Relaxed structures from a DFT study of these cases:
- tricarbonyl(2,3-dimethylbutadiene)ruthenium adsorbed on bare C54-TiSi2(001)
- the reaction Ru(dmbd)(CO)3 → Ru(dmbd)(CO)2* + CO* (Ru(dmbd)(CO)3 = tricarbonyl(2,3-dimethylbutadiene)ruthenium) on bare C54-TiSi2(001)
- the reaction Ru(dmbd)(CO)3 → C9H9O3Ru* + H* (by C-H scission; Ru(dmbd)(CO)3 = tricarbonyl(2,3-dimethylbutadiene)ruthenium) on bare C54-TiSi2(001)

They can include metastable forms and reference structures, such as a clean host or a free molecule. Learned potentials proposed many of the starting structures, and made any amorphous part.

A slab (C9H10O3RuSi64Ti32), relaxed in r2SCAN+rVV10 with the first 48 atoms held:
119
Lattice="12.5473 0 0 -1.763 12.492 0 0 0 27.5" pbc="T T F"
Si 4.962 0.254 6
Ti 2.242 0.781 6
Si 12.07 1.307 6
Si 9.447 1.816 6
Ti 6.727 2.342 6
Si 4.008 2.869 6
Si 1.384 3.377 6
Ti 11.212 3.904 6
Si 8.493 4.43 6
Si 5.869 4.939 6
Ti 3.15 5.465 6
Si 0.43 5.992 6
Si 10.354 6.5 6
Ti 7.634 7.027 6
Si 4.915 7.553 6
Si 2.292 8.062 6
Ti -0.428 8.588 6
Si 9.4 9.115 6
Si 6.776 9.623 6
Ti 4.057 10.15 6
Si 1.338 10.676 6
Si -1.286 11.184 6
Ti 8.542 11.711 6
Si 5.822 12.238 6
Ti 0 0 8.127
Si 9.828 0.527 8.127
Si 7.204 1.035 8.127
Ti 4.485 1.562 8.127
Si 1.765 2.088 8.127
Si 11.689 2.596 8.127
Ti 8.97 3.123 8.127
Si 6.25 3.65 8.127
Si 3.627 4.158 8.127
Ti 0.907 4.684 8.127
Si 10.735 5.211 8.127
Si 8.112 5.719 8.127
Ti 5.392 6.246 8.127
Si 2.673 6.773 8.127
Si 0.049 7.281 8.127
Ti 9.877 7.808 8.127
Si 7.158 8.334 8.127
Si 4.534 8.842 8.127
Ti 1.814 9.369 8.127
Si -0.905 9.896 8.127
Si 9.019 10.404 8.127
Ti 6.299 10.93 8.127
Si 3.58 11.457 8.127
Si 0.956 11.965 8.127
Ti 6.253 0.01 10.228
Si 0.904 1.083 10.243
Ti 2.706 3.121 10.239
Si 4.484 5.168 10.244
Si 0.891 8.324 10.245
Si 2.723 10.438 10.244
Si 3.532 0.573 10.271
Ti 10.747 1.569 10.273
Si 8.043 2.069 10.252
Si 5.432 2.562 10.275
Si -0.031 3.669 10.256
Si 9.898 4.143 10.274
Ti 7.17 4.667 10.299
Si 1.85 5.661 10.283
Ti -0.878 6.241 10.3
Si 8.943 6.786 10.278
Si 6.298 7.316 10.276
Ti 3.582 7.8 10.335
Si 5.359 9.947 10.333
Ti 0.027 10.95 10.315
Si 9.847 11.469 10.301
Si 7.22 11.938 10.279
Si 10.789 8.823 10.371
Ti 8.103 9.372 10.36
Si 7.731 3.226 12.344
Si 0.634 9.482 12.34
Si -0.496 12.462 12.327
Si 11.243 0.24 12.393
Ti 8.536 0.761 12.386
Si 5.822 1.255 12.399
Si 3.155 1.898 12.424
Ti 0.433 2.393 12.401
Si 10.309 2.931 12.391
Ti 5.009 3.855 12.395
Si 2.323 4.339 12.445
Si -0.254 4.907 12.352
Ti 9.406 5.5 12.443
Si 6.685 6.14 12.357
Si 4.146 6.259 12.366
Ti 1.515 7.031 12.357
Si 3.113 9.361 12.374
Si 4.947 11.35 12.439
Ti 2.205 11.764 12.365
Si 11.447 7.647 12.466
Ti 5.718 8.58 12.522
Ti 10.39 10.247 12.538
Si 7.535 10.711 12.528
Si 8.459 8.014 12.583
C 10.055 7.234 13.697
C 7.261 9.432 13.946
O 10.046 5.949 14.176
H -0.945 10.353 14.264
O 6.07 9.109 14.38
C 10.641 10.287 14.82
Ru 8.992 8.728 14.85
H 10.283 11.292 15.053
H -0.023 8.39 15.176
C 8.008 7.342 15.6
C 10.797 9.376 15.96
O 7.424 6.494 16.111
C -0.482 8.605 16.144
H 8.653 11.108 16.128
C 8.557 10.104 16.527
H -0.639 7.658 16.657
H 0.24 9.191 16.724
C 9.719 9.345 16.877
H 7.663 9.943 17.118
H 10.232 7.51 17.916
C 9.723 8.457 18.086
H 8.704 8.247 18.408
H 10.231 8.968 18.91

A slab (C9H10O3RuSi64Ti32), relaxed in r2SCAN+rVV10 with the first 48 atoms held:
119
Lattice="12.5473 0 0 -1.763 12.492 0 0 0 27.5" pbc="T T F"
Si 4.962 0.254 6
Ti 2.242 0.781 6
Si 12.07 1.307 6
Si 9.447 1.816 6
Ti 6.727 2.342 6
Si 4.008 2.869 6
Si 1.384 3.377 6
Ti 11.212 3.904 6
Si 8.493 4.43 6
Si 5.869 4.939 6
Ti 3.15 5.465 6
Si 0.43 5.992 6
Si 10.354 6.5 6
Ti 7.634 7.027 6
Si 4.915 7.553 6
Si 2.292 8.062 6
Ti -0.428 8.588 6
Si 9.4 9.115 6
Si 6.776 9.623 6
Ti 4.057 10.15 6
Si 1.338 10.676 6
Si -1.286 11.184 6
Ti 8.542 11.711 6
Si 5.822 12.238 6
Ti 0 0 8.127
Si 9.828 0.527 8.127
Si 7.204 1.035 8.127
Ti 4.485 1.562 8.127
Si 1.765 2.088 8.127
Si 11.689 2.596 8.127
Ti 8.97 3.123 8.127
Si 6.25 3.65 8.127
Si 3.627 4.158 8.127
Ti 0.907 4.684 8.127
Si 10.735 5.211 8.127
Si 8.112 5.719 8.127
Ti 5.392 6.246 8.127
Si 2.673 6.773 8.127
Si 0.049 7.281 8.127
Ti 9.877 7.808 8.127
Si 7.158 8.334 8.127
Si 4.534 8.842 8.127
Ti 1.814 9.369 8.127
Si -0.905 9.896 8.127
Si 9.019 10.404 8.127
Ti 6.299 10.93 8.127
Si 3.58 11.457 8.127
Si 0.956 11.965 8.127
Si 0.916 1.053 10.244
Ti -0.874 6.235 10.243
Si 7.234 11.956 10.235
Ti 6.248 0.037 10.284
Si 3.529 0.551 10.281
Ti 10.779 1.571 10.309
Si 7.997 2.116 10.33
Si 5.409 2.591 10.298
Ti 2.685 3.112 10.254
Si -0.025 3.688 10.277
Si 9.888 4.176 10.252
Ti 7.196 4.69 10.334
Si 4.454 5.221 10.296
Si 1.875 5.68 10.285
Si 8.95 6.788 10.257
Si 6.312 7.297 10.267
Ti 3.615 7.788 10.261
Si 0.914 8.268 10.257
Si 10.843 8.776 10.269
Ti 8.106 9.364 10.32
Si 5.381 9.937 10.309
Si 2.727 10.359 10.305
Ti 0.03 10.904 10.339
Si 9.887 11.439 10.263
Si 11.322 0.1 12.382
Ti 8.59 0.649 12.378
Si 3.157 1.782 12.401
Ti 0.39 2.368 12.374
Si 10.327 3.072 12.36
Si 2.183 4.339 12.41
Si -0.41 5.016 12.432
Ti 9.43 5.5 12.384
Si 6.706 6.173 12.361
Si 4.155 6.535 12.42
Ti 1.444 6.95 12.433
Si 11.324 7.5 12.427
Si 8.776 7.993 12.362
Ti 5.921 8.647 12.445
Si 0.632 9.386 12.386
Ti 10.488 10.135 12.354
Si 7.824 10.767 12.449
Si 4.628 11.14 12.365
Ti 2.098 11.672 12.39
Si -0.502 12.453 12.38
Si 5.71 1.165 12.549
Si 7.9 3.322 12.485
Si 3.176 9.045 12.469
Ti 4.914 3.863 12.55
C 6.084 11.472 13.446
C 6.525 2.605 13.592
O 6.806 10.18 13.757
O 5.699 3.509 14.234
Ru 7.199 0.634 14.717
C 8.894 1.376 14.997
H 2.556 10.925 15.234
H 3.997 9.909 15.348
H 3.592 0.386 15.352
O 9.842 1.809 15.507
H 4.052 2.082 15.554
C 3.428 10.692 15.851
C 4.125 1.087 15.996
H 6.127 10.75 16.109
C 4.293 11.879 16.141
C 5.559 0.724 16.223
C 5.705 11.72 16.346
H 6.213 2.764 16.371
C 6.522 1.735 16.51
H 3.053 10.273 16.791
H 3.605 1.11 16.959
H 6.202 12.23 17.164
H 7.279 1.578 17.268

A slab (C9H10O3RuSi64Ti32), relaxed in r2SCAN+rVV10 with the first 48 atoms held:
119
Lattice="12.5473 0 0 -1.763 12.492 0 0 0 27.5" pbc="T T F"
Si 4.962 0.254 6
Ti 2.242 0.781 6
Si 12.07 1.307 6
Si 9.447 1.816 6
Ti 6.727 2.342 6
Si 4.008 2.869 6
Si 1.384 3.377 6
Ti 11.212 3.904 6
Si 8.493 4.43 6
Si 5.869 4.939 6
Ti 3.15 5.465 6
Si 0.43 5.992 6
Si 10.354 6.5 6
Ti 7.634 7.027 6
Si 4.915 7.553 6
Si 2.292 8.062 6
Ti -0.428 8.588 6
Si 9.4 9.115 6
Si 6.776 9.623 6
Ti 4.057 10.15 6
Si 1.338 10.676 6
Si -1.286 11.184 6
Ti 8.542 11.711 6
Si 5.822 12.238 6
Ti 0 0 8.127
Si 9.828 0.527 8.127
Si 7.204 1.035 8.127
Ti 4.485 1.562 8.127
Si 1.765 2.088 8.127
Si 11.689 2.596 8.127
Ti 8.97 3.123 8.127
Si 6.25 3.65 8.127
Si 3.627 4.158 8.127
Ti 0.907 4.684 8.127
Si 10.735 5.211 8.127
Si 8.112 5.719 8.127
Ti 5.392 6.246 8.127
Si 2.673 6.773 8.127
Si 0.049 7.281 8.127
Ti 9.877 7.808 8.127
Si 7.158 8.334 8.127
Si 4.534 8.842 8.127
Ti 1.814 9.369 8.127
Si -0.905 9.896 8.127
Si 9.019 10.404 8.127
Ti 6.299 10.93 8.127
Si 3.58 11.457 8.127
Si 0.956 11.965 8.127
Si 5.389 2.622 10.249
Si 10.808 8.863 10.244
Ti 8.076 9.381 10.236
Ti 0.043 10.932 10.244
Si 9.859 11.45 10.241
Si 3.572 0.513 10.262
Si 0.953 0.984 10.266
Ti 10.723 1.579 10.343
Si 8.013 2.143 10.296
Ti 2.699 3.131 10.301
Si -0.029 3.643 10.262
Ti 7.16 4.697 10.256
Si 4.439 5.254 10.267
Si 1.832 5.754 10.287
Si 8.933 6.784 10.306
Si 6.334 7.264 10.27
Ti 3.593 7.818 10.253
Si 0.869 8.358 10.306
Si 5.37 9.862 10.253
Si 2.758 10.379 10.279
Si 7.223 11.936 10.278
Ti 4.525 12.488 10.334
Si 9.912 4.181 10.381
Ti 11.663 6.231 10.381
Si 11.235 0.103 12.325
Ti 8.434 0.747 12.337
Si 11.113 7.742 12.33
Si 5.755 1.502 12.372
Si 3.213 1.683 12.358
Ti 0.521 2.323 12.427
Ti 4.888 3.945 12.388
Si 2.232 4.585 12.393
Si 6.663 5.963 12.374
Si 4.05 6.523 12.393
Si 8.484 8.153 12.365
Ti 5.844 8.526 12.419
Si 3.152 9.123 12.408
Si 0.477 9.689 12.412
Ti 10.305 10.166 12.398
Si 7.569 10.659 12.425
Si 5.039 10.977 12.383
Ti 2.324 11.7 12.392
Si -0.46 12.169 12.417
Si 9.924 2.942 12.52
Si 7.516 3.425 12.486
Si -0.252 4.833 12.478
Ti 1.365 7.088 12.493
Ti 9.353 5.615 12.606
C 11.442 3.429 13.586
O 12.171 2.352 14.086
H 9.05 6.823 14.498
O 0.887 7.13 14.656
H 8.491 5.107 14.761
C -0.028 6.379 14.751
C 9.287 5.843 14.934
Ru 11.335 4.995 15.153
H 9.139 3.405 15.513
C 0.274 4.185 15.994
C 9.975 3.562 16.185
H 10.002 8.094 16.199
C 9.759 5.973 16.303
H 10.396 2.655 16.6
O 1.136 3.704 16.574
C 9.822 7.322 16.95
C 10.077 4.754 16.967
H 8.865 7.549 17.429
H 10.601 7.39 17.707
C 10.603 4.719 18.37
H 11.186 3.814 18.536
H 11.223 5.58 18.615
H 9.762 4.7 19.07

A slab (C9H10O3RuSi64Ti32), relaxed in r2SCAN+rVV10 with the first 48 atoms held:
119
Lattice="12.5473 0 0 -1.763 12.492 0 0 0 27.5" pbc="T T F"
Si 4.962 0.254 6
Ti 2.242 0.781 6
Si 12.07 1.307 6
Si 9.447 1.816 6
Ti 6.727 2.342 6
Si 4.008 2.869 6
Si 1.384 3.377 6
Ti 11.212 3.904 6
Si 8.493 4.43 6
Si 5.869 4.939 6
Ti 3.15 5.465 6
Si 0.43 5.992 6
Si 10.354 6.5 6
Ti 7.634 7.027 6
Si 4.915 7.553 6
Si 2.292 8.062 6
Ti -0.428 8.588 6
Si 9.4 9.115 6
Si 6.776 9.623 6
Ti 4.057 10.15 6
Si 1.338 10.676 6
Si -1.286 11.184 6
Ti 8.542 11.711 6
Si 5.822 12.238 6
Ti 0 0 8.127
Si 9.828 0.527 8.127
Si 7.204 1.035 8.127
Ti 4.485 1.562 8.127
Si 1.765 2.088 8.127
Si 11.689 2.596 8.127
Ti 8.97 3.123 8.127
Si 6.25 3.65 8.127
Si 3.627 4.158 8.127
Ti 0.907 4.684 8.127
Si 10.735 5.211 8.127
Si 8.112 5.719 8.127
Ti 5.392 6.246 8.127
Si 2.673 6.773 8.127
Si 0.049 7.281 8.127
Ti 9.877 7.808 8.127
Si 7.158 8.334 8.127
Si 4.534 8.842 8.127
Ti 1.814 9.369 8.127
Si -0.905 9.896 8.127
Si 9.019 10.404 8.127
Ti 6.299 10.93 8.127
Si 3.58 11.457 8.127
Si 0.956 11.965 8.127
Si 0.909 1.069 10.244
Ti 2.676 3.133 10.228
Si 9.874 4.205 10.243
Ti -0.872 6.243 10.238
Si 0.905 8.292 10.245
Si 9.861 11.446 10.245
Si 3.544 0.579 10.333
Ti 10.761 1.581 10.315
Si 8.038 2.094 10.298
Si 5.406 2.568 10.279
Si -0.045 3.697 10.273
Ti 7.17 4.693 10.279
Si 4.467 5.192 10.251
Si 1.853 5.685 10.276
Si 8.94 6.794 10.257
Si 6.316 7.272 10.27
Ti 3.591 7.79 10.3
Si 10.819 8.783 10.284
Ti 8.091 9.364 10.299
Si 5.365 9.91 10.276
Si 2.718 10.441 10.275
Ti 0.004 10.923 10.335
Ti 6.288 0.002 10.359
Si 7.213 11.942 10.372
Si 11.365 0.112 12.339
Si 10.237 3.093 12.329
Si 4.153 6.346 12.344
Si 3.132 1.984 12.44
Ti 0.39 2.395 12.365
Si 7.669 3.342 12.388
Ti 4.962 3.885 12.383
Si 2.245 4.376 12.401
Si -0.425 5.025 12.427
Ti 9.398 5.516 12.399
Si 6.727 6.077 12.385
Ti 1.432 6.978 12.394
Si 11.293 7.457 12.446
Si 8.713 8.034 12.356
Ti 5.825 8.628 12.44
Si 3.106 9.266 12.356
Si 0.569 9.383 12.367
Ti 10.487 10.155 12.359
Si -0.466 12.483 12.375
Ti 8.577 0.872 12.538
Si 5.721 1.345 12.528
Si 7.873 10.763 12.469
Ti 2.139 11.704 12.522
Si 4.883 11.139 12.583
C 6.477 10.357 13.696
C 5.449 0.066 13.945
O 6.466 9.071 14.175
H 9.785 0.987 14.267
O 2.494 12.234 14.378
C 8.824 0.919 14.824
Ru 5.414 11.85 14.851
H 8.465 1.923 15.06
H 8.929 11.489 15.17
C 4.428 10.465 15.599
C 8.981 0.006 15.961
H 6.836 1.734 16.134
O 3.843 9.619 16.114
C 8.487 11.725 16.141
C 6.741 0.729 16.533
H 8.334 10.789 16.676
H 9.22 12.32 16.697
C 6.142 12.462 16.879
H 5.849 0.565 17.125
H 6.638 10.615 17.904
C 6.146 11.569 18.085
H 5.127 11.373 18.416
H 6.67 12.067 18.906

A slab (C9H10O3RuSi64Ti32), relaxed in r2SCAN+rVV10 with the first 48 atoms held:
119
Lattice="12.5473 0 0 -1.763 12.492 0 0 0 27.5" pbc="T T F"
Si 4.962 0.254 6
Ti 2.242 0.781 6
Si 12.07 1.307 6
Si 9.447 1.816 6
Ti 6.727 2.342 6
Si 4.008 2.869 6
Si 1.384 3.377 6
Ti 11.212 3.904 6
Si 8.493 4.43 6
Si 5.869 4.939 6
Ti 3.15 5.465 6
Si 0.43 5.992 6
Si 10.354 6.5 6
Ti 7.634 7.027 6
Si 4.915 7.553 6
Si 2.292 8.062 6
Ti -0.428 8.588 6
Si 9.4 9.115 6
Si 6.776 9.623 6
Ti 4.057 10.15 6
Si 1.338 10.676 6
Si -1.286 11.184 6
Ti 8.542 11.711 6
Si 5.822 12.238 6
Ti 0 0 8.127
Si 9.828 0.527 8.127
Si 7.204 1.035 8.127
Ti 4.485 1.562 8.127
Si 1.765 2.088 8.127
Si 11.689 2.596 8.127
Ti 8.97 3.123 8.127
Si 6.25 3.65 8.127
Si 3.627 4.158 8.127
Ti 0.907 4.684 8.127
Si 10.735 5.211 8.127
Si 8.112 5.719 8.127
Ti 5.392 6.246 8.127
Si 2.673 6.773 8.127
Si 0.049 7.281 8.127
Ti 9.877 7.808 8.127
Si 7.158 8.334 8.127
Si 4.534 8.842 8.127
Ti 1.814 9.369 8.127
Si -0.905 9.896 8.127
Si 9.019 10.404 8.127
Ti 6.299 10.93 8.127
Si 3.58 11.457 8.127
Si 0.956 11.965 8.127
Si 3.559 0.53 10.235
Si 5.397 2.619 10.237
Ti 7.167 4.687 10.228
Ti -0.874 6.252 10.235
Si 8.957 6.747 10.244
Ti 0.031 10.944 10.246
Si 0.927 1.036 10.313
Si 8.025 2.123 10.315
Ti 2.682 3.149 10.324
Si -0.039 3.672 10.333
Si 9.928 4.137 10.289
Si 4.436 5.23 10.255
Si 1.82 5.762 10.257
Si 6.336 7.237 10.272
Ti 3.615 7.811 10.27
Si 0.874 8.366 10.28
Si 10.833 8.803 10.272
Ti 8.074 9.359 10.326
Si 5.374 9.88 10.262
Si 2.746 10.384 10.264
Si 9.842 11.47 10.283
Ti 4.504 12.484 10.323
Ti 10.736 1.54 10.377
Si 7.26 11.951 10.374
Si 5.752 1.487 12.322
Si 3.206 1.645 12.342
Si 8.586 7.899 12.321
Si 7.584 3.491 12.391
Ti 4.85 3.898 12.373
Si 2.146 4.665 12.38
Si -0.491 5.004 12.419
Ti 9.406 5.452 12.408
Si 6.655 5.915 12.401
Si 4.063 6.424 12.376
Ti 1.34 7.095 12.405
Si 11.169 7.465 12.408
Ti 5.806 8.497 12.366
Si 3.078 9.156 12.394
Si 0.545 9.71 12.39
Si 4.903 10.953 12.414
Ti 2.325 11.731 12.368
Si -0.417 12.257 12.413
Ti 8.409 0.855 12.548
Si 10.342 2.936 12.547
Ti 10.405 10.133 12.457
Si 7.341 10.69 12.486
Si 11.377 0.244 12.612
Ti 0.532 2.392 12.554
C 8.782 11.102 13.655
C 11.37 2.048 13.958
O 9.515 10.056 14.129
H 7.828 1.891 14.307
O -0.064 2.569 14.418
C 8.305 1.039 14.829
Ru 10.444 0.345 14.862
H 7.584 0.231 14.981
H 9.074 3.563 15.364
C 10.34 12.45 15.61
C 8.997 1.532 16.022
H 6.722 11.316 15.992
O -1.209 12.226 16.136
C 9.051 3.001 16.302
C 7.645 11.676 16.434
H 8.155 3.318 16.847
C 9.524 0.538 16.884
H 9.923 3.283 16.888
H 8.205 10.922 16.976
H 10.871 1.787 18.037
C 10.281 0.877 18.133
H 10.95 0.061 18.406
H 9.578 1.017 18.96

A slab (C9H10O3RuSi64Ti32), relaxed in r2SCAN+rVV10 with the first 48 atoms held:
119
Lattice="12.5473 0 0 -1.763 12.492 0 0 0 27.5" pbc="T T F"
Si 4.962 0.254 6
Ti 2.242 0.781 6
Si 12.07 1.307 6
Si 9.447 1.816 6
Ti 6.727 2.342 6
Si 4.008 2.869 6
Si 1.384 3.377 6
Ti 11.212 3.904 6
Si 8.493 4.43 6
Si 5.869 4.939 6
Ti 3.15 5.465 6
Si 0.43 5.992 6
Si 10.354 6.5 6
Ti 7.634 7.027 6
Si 4.915 7.553 6
Si 2.292 8.062 6
Ti -0.428 8.588 6
Si 9.4 9.115 6
Si 6.776 9.623 6
Ti 4.057 10.15 6
Si 1.338 10.676 6
Si -1.286 11.184 6
Ti 8.542 11.711 6
Si 5.822 12.238 6
Ti 0 0 8.127
Si 9.828 0.527 8.127
Si 7.204 1.035 8.127
Ti 4.485 1.562 8.127
Si 1.765 2.088 8.127
Si 11.689 2.596 8.127
Ti 8.97 3.123 8.127
Si 6.25 3.65 8.127
Si 3.627 4.158 8.127
Ti 0.907 4.684 8.127
Si 10.735 5.211 8.127
Si 8.112 5.719 8.127
Ti 5.392 6.246 8.127
Si 2.673 6.773 8.127
Si 0.049 7.281 8.127
Ti 9.877 7.808 8.127
Si 7.158 8.334 8.127
Si 4.534 8.842 8.127
Ti 1.814 9.369 8.127
Si -0.905 9.896 8.127
Si 9.019 10.404 8.127
Ti 6.299 10.93 8.127
Si 3.58 11.457 8.127
Si 0.956 11.965 8.127
Si 0.91 1.056 10.235
Ti 2.678 3.116 10.237
Ti 11.659 6.247 10.236
Si 6.326 7.264 10.245
Si 9.889 11.436 10.241
Ti 6.239 0.01 10.338
Si 3.538 0.557 10.284
Ti 10.771 1.579 10.32
Si 5.426 2.587 10.289
Si -0.035 3.702 10.274
Si 9.876 4.199 10.264
Ti 7.197 4.675 10.306
Si 4.44 5.208 10.262
Si 1.859 5.685 10.279
Si 8.927 6.831 10.288
Ti 3.622 7.783 10.253
Si 0.91 8.264 10.254
Si 10.85 8.796 10.267
Ti 8.077 9.376 10.28
Si 5.385 9.907 10.298
Si 2.732 10.352 10.288
Ti 0.054 10.904 10.323
Si 7.236 11.928 10.331
Si 8.01 2.098 10.377
Si 6.659 6.075 12.318
Si 11.396 0.086 12.352
Si 3.155 1.811 12.386
Ti 0.375 2.372 12.353
Si 10.344 3.151 12.408
Si 2.159 4.336 12.389
Si -0.45 5.045 12.448
Ti 9.41 5.574 12.389
Si 4.11 6.471 12.366
Ti 1.423 6.933 12.428
Si 11.281 7.5 12.419
Ti 5.828 8.495 12.371
Si 0.639 9.371 12.377
Ti 10.553 10.16 12.367
Si 4.665 10.949 12.408
Ti 2.155 11.667 12.368
Si -0.451 12.471 12.368
Ti 8.699 0.712 12.51
Si 7.91 3.369 12.499
Ti 4.877 3.891 12.503
Si 8.697 8.188 12.47
Si 3.127 9.023 12.466
Si 8.052 10.596 12.501
Si 5.66 1.285 12.593
C 6.499 2.792 13.633
C 5.775 11.817 13.574
O 7.115 11.4 13.735
O 5.698 3.757 14.198
H 1.956 11.933 14.739
Ru 6.94 0.933 14.755
H 3.063 10.533 14.987
H 3.302 1.398 15.206
C 8.718 1.414 15.157
C 2.627 11.418 15.45
O 9.71 1.704 15.682
H 4.016 2.926 15.731
C 3.901 1.874 15.982
H 5.234 10.821 16.004
C 3.698 12.327 15.978
C 5.236 1.232 16.193
H 1.97 11.072 16.256
C 5.005 11.841 16.29
C 6.354 1.996 16.624
H 6.254 3.074 16.58
H 3.337 1.808 16.919
H 5.514 12.175 17.186
H 7.026 1.624 17.386

A slab (C9H10O3RuSi64Ti32), relaxed in r2SCAN+rVV10 with the first 48 atoms held:
119
Lattice="12.5473 0 0 -1.763 12.492 0 0 0 27.5" pbc="T T F"
Si 4.962 0.254 6
Ti 2.242 0.781 6
Si 12.07 1.307 6
Si 9.447 1.816 6
Ti 6.727 2.342 6
Si 4.008 2.869 6
Si 1.384 3.377 6
Ti 11.212 3.904 6
Si 8.493 4.43 6
Si 5.869 4.939 6
Ti 3.15 5.465 6
Si 0.43 5.992 6
Si 10.354 6.5 6
Ti 7.634 7.027 6
Si 4.915 7.553 6
Si 2.292 8.062 6
Ti -0.428 8.588 6
Si 9.4 9.115 6
Si 6.776 9.623 6
Ti 4.057 10.15 6
Si 1.338 10.676 6
Si -1.286 11.184 6
Ti 8.542 11.711 6
Si 5.822 12.238 6
Ti 0 0 8.127
Si 9.828 0.527 8.127
Si 7.204 1.035 8.127
Ti 4.485 1.562 8.127
Si 1.765 2.088 8.127
Si 11.689 2.596 8.127
Ti 8.97 3.123 8.127
Si 6.25 3.65 8.127
Si 3.627 4.158 8.127
Ti 0.907 4.684 8.127
Si 10.735 5.211 8.127
Si 8.112 5.719 8.127
Ti 5.392 6.246 8.127
Si 2.673 6.773 8.127
Si 0.049 7.281 8.127
Ti 9.877 7.808 8.127
Si 7.158 8.334 8.127
Si 4.534 8.842 8.127
Ti 1.814 9.369 8.127
Si -0.905 9.896 8.127
Si 9.019 10.404 8.127
Ti 6.299 10.93 8.127
Si 3.58 11.457 8.127
Si 0.956 11.965 8.127
Si 0.929 1.053 10.236
Ti 2.697 3.108 10.244
Si 10.834 8.8 10.249
Si 7.227 11.962 10.239
Ti 6.242 0.036 10.281
Si 3.524 0.55 10.3
Ti 10.775 1.567 10.284
Si 7.995 2.111 10.323
Si 5.41 2.599 10.295
Si -0.019 3.653 10.262
Si 9.905 4.149 10.262
Ti 7.205 4.688 10.342
Si 4.454 5.228 10.299
Si 1.875 5.668 10.288
Ti -0.87 6.231 10.278
Si 8.96 6.782 10.254
Si 6.31 7.298 10.267
Ti 3.607 7.791 10.258
Si 0.914 8.279 10.263
Ti 8.106 9.368 10.326
Si 5.378 9.937 10.304
Si 2.721 10.368 10.318
Ti 0.027 10.904 10.331
Si 9.872 11.461 10.265
Ti 10.459 10.157 12.339
Si -0.516 12.419 12.342
Si 11.296 0.159 12.396
Ti 8.561 0.652 12.382
Si 3.124 1.827 12.419
Ti 0.399 2.339 12.394
Si 10.33 3.001 12.383
Si 2.213 4.293 12.428
Si -0.357 4.882 12.382
Ti 9.459 5.486 12.373
Si 6.702 6.178 12.362
Si 4.146 6.573 12.435
Ti 1.426 6.94 12.419
Si 11.287 7.633 12.389
Si 8.749 7.963 12.36
Ti 5.927 8.66 12.442
Si 0.639 9.401 12.401
Si 7.836 10.797 12.441
Si 4.648 11.153 12.363
Ti 2.104 11.687 12.442
Si 5.689 1.186 12.513
Si 7.918 3.308 12.483
Si 3.188 9.03 12.468
Ti 4.905 3.875 12.552
C 6.109 11.466 13.456
C 6.522 2.603 13.586
O 6.839 10.181 13.755
O 5.726 3.518 14.224
Ru 7.06 0.56 14.698
H 2.167 11.151 14.76
H 3.442 0.394 14.913
C 8.531 1.615 15.152
H 3.563 9.733 15.166
C 2.151 12.038 15.417
H 5.275 9.511 15.547
O 9.375 2.226 15.657
H 4.926 2.048 15.887
C 4.349 9.982 15.877
C 3.515 12.413 15.918
C 4.548 11.448 16.088
C 5.623 1.279 16.199
H 1.489 11.759 16.244
H 6.656 11.232 16.421
C 5.834 11.938 16.483
H 4.081 9.529 16.838
H 6.188 1.522 17.093
H 7.688 0.169 17.285
